Relaxed structures: Fm-3m SrCl2(111) on R-3m Bi2Se3(0001)

3 cells of SrCl2(111) on 4 of Bi2Se3(0001), with [11-2] along [1-210]; the film is strained by −2.7% and −2.7% in the plane and +3.8% along its normal. The learned potential PET-MAD placed the film on the substrate, for up to three pairs of terminations. DFT then relaxed up to 6 Å on each side of the interface, with the rest of the substrate held and the rest of the film rigid, and the same atoms of each slab alone.

The interface (24 Bi, 30 Cl, 36 Se and 15 Sr atoms), relaxed in r2SCAN+rVV10:
105
Lattice="8.2951 0 0 -4.1476 7.1838 0 0 0 64" pbc="T T F"
Se 0.008 0.007 7.744
Se 4.156 0.007 7.744
Se -2.066 3.599 7.744
Se 2.082 3.599 7.744
Bi 2.08 1.204 9.283
Bi 6.228 1.204 9.283
Bi 0.006 4.795 9.283
Bi 4.154 4.795 9.283
Se 0.005 2.398 11.219
Se 4.153 2.398 11.219
Se -2.069 5.99 11.219
Se 2.079 5.99 11.219
Bi 0 0 13.138
Bi 4.148 0 13.138
Bi -2.074 3.592 13.138
Bi 2.074 3.592 13.138
Se 2.074 1.197 14.697
Se 6.221 1.197 14.697
Se 0 4.789 14.697
Se 4.148 4.789 14.697
Se 0 2.395 17.444
Se 4.148 2.395 17.444
Se -2.074 5.986 17.444
Se 2.074 5.986 17.444
Bi 0 0 19.003
Bi 4.148 0 19.003
Bi -2.074 3.592 19.003
Bi 2.074 3.592 19.003
Se 2.074 1.197 20.938
Se 6.221 1.197 20.938
Se 0 4.789 20.938
Se 4.148 4.789 20.938
Bi 0 2.395 22.873
Bi 4.148 2.395 22.873
Bi -2.074 5.986 22.873
Bi 2.074 5.986 22.873
Se 0 0 24.432
Se 4.148 0 24.432
Se -2.074 3.592 24.432
Se 2.074 3.592 24.432
Se 2.074 1.197 27.179
Se 6.221 1.197 27.179
Se 0 4.789 27.179
Se 4.148 4.789 27.179
Bi 0 2.395 28.738
Bi 4.148 2.395 28.738
Bi -2.074 5.986 28.738
Bi 2.074 5.986 28.738
Se 8.277 0.019 30.674
Se 2.088 3.598 30.662
Se 6.215 3.592 30.677
Se -0.02 7.169 30.667
Bi 2.067 1.2 32.586
Bi 6.21 1.188 32.617
Bi -0.001 4.791 32.593
Bi 4.134 4.789 32.611
Se -0.036 2.363 34.139
Se -2.042 5.995 34.127
Se 4.115 2.426 34.158
Se 2.067 5.983 34.176
Cl 5.089 0.975 37.293
Cl 0.95 3.423 37.316
Cl -3.263 5.783 37.339
Sr -0.461 1.001 38.466
Sr 3.691 3.388 38.463
Sr -0.454 5.79 38.467
Cl 2.309 0.998 39.52
Cl -1.837 3.391 39.521
Cl 2.303 5.791 39.548
Cl -0.452 1.002 41.518
Cl 3.695 3.388 41.516
Cl -0.462 5.786 41.519
Sr 2.309 0.998 42.594
Sr -1.838 3.392 42.594
Sr 2.309 5.787 42.594
Cl 5.074 0.997 43.671
Cl 0.926 3.392 43.671
Cl -3.222 5.786 43.671
Cl 2.31 0.997 45.689
Cl -1.838 3.392 45.689
Cl 2.31 5.787 45.689
Sr 5.075 0.998 46.766
Sr 0.927 3.392 46.766
Sr -3.221 5.787 46.766
Cl -0.456 0.997 47.842
Cl 3.691 3.392 47.842
Cl -0.456 5.786 47.842
Cl 5.075 0.997 49.861
Cl 0.927 3.392 49.861
Cl -3.22 5.787 49.861
Sr -0.456 0.998 50.938
Sr 3.692 3.392 50.938
Sr -0.456 5.787 50.938
Cl 2.311 0.999 52.012
Cl -1.837 3.393 52.012
Cl 2.311 5.788 52.012
Cl -0.471 0.987 54.01
Cl 3.677 3.381 54.01
Cl -0.471 5.776 54.01
Sr 2.294 0.986 55.087
Sr -1.854 3.381 55.087
Sr 2.294 5.775 55.087
Cl 5.062 0.988 56.261
Cl 0.915 3.382 56.261
Cl -3.233 5.777 56.261

The strained slab of Fm-3m SrCl2(111) alone (30 Cl and 15 Sr atoms), relaxed in r2SCAN+rVV10:
45
Lattice="8.2951 0 0 -4.1476 7.1838 0 0 0 32" pbc="T T F"
Cl 5.077 0.998 6.5
Cl 0.93 3.392 6.5
Cl -3.218 5.787 6.5
Sr -0.454 0.997 7.682
Sr 3.694 3.392 7.682
Sr -0.454 5.786 7.682
Cl 2.31 0.996 8.76
Cl -1.837 3.39 8.76
Cl 2.31 5.785 8.76
Cl -0.453 0.996 10.759
Cl 3.695 3.391 10.759
Cl -0.453 5.785 10.759
Sr 2.312 0.996 11.833
Sr -1.835 3.391 11.833
Sr 2.312 5.785 11.833
Cl 5.076 0.996 12.91
Cl 0.929 3.39 12.91
Cl -3.219 5.785 12.91
Cl 2.312 0.996 14.928
Cl -1.835 3.39 14.928
Cl 2.312 5.785 14.928
Sr 5.077 0.996 16.005
Sr 0.929 3.391 16.005
Sr -3.218 5.785 16.005
Cl -0.454 0.996 17.081
Cl 3.694 3.39 17.081
Cl -0.454 5.785 17.081
Cl 5.077 0.996 19.099
Cl 0.93 3.39 19.099
Cl -3.218 5.785 19.099
Sr -0.453 0.996 20.176
Sr 3.695 3.391 20.176
Sr -0.453 5.785 20.176
Cl 2.313 0.997 21.251
Cl -1.834 3.392 21.251
Cl 2.313 5.786 21.251
Cl -0.468 0.985 23.248
Cl 3.679 3.38 23.248
Cl -0.468 5.774 23.248
Sr 2.297 0.985 24.326
Sr -1.851 3.379 24.326
Sr 2.297 5.774 24.326
Cl 5.065 0.986 25.5
Cl 0.917 3.381 25.5
Cl -3.23 5.776 25.5
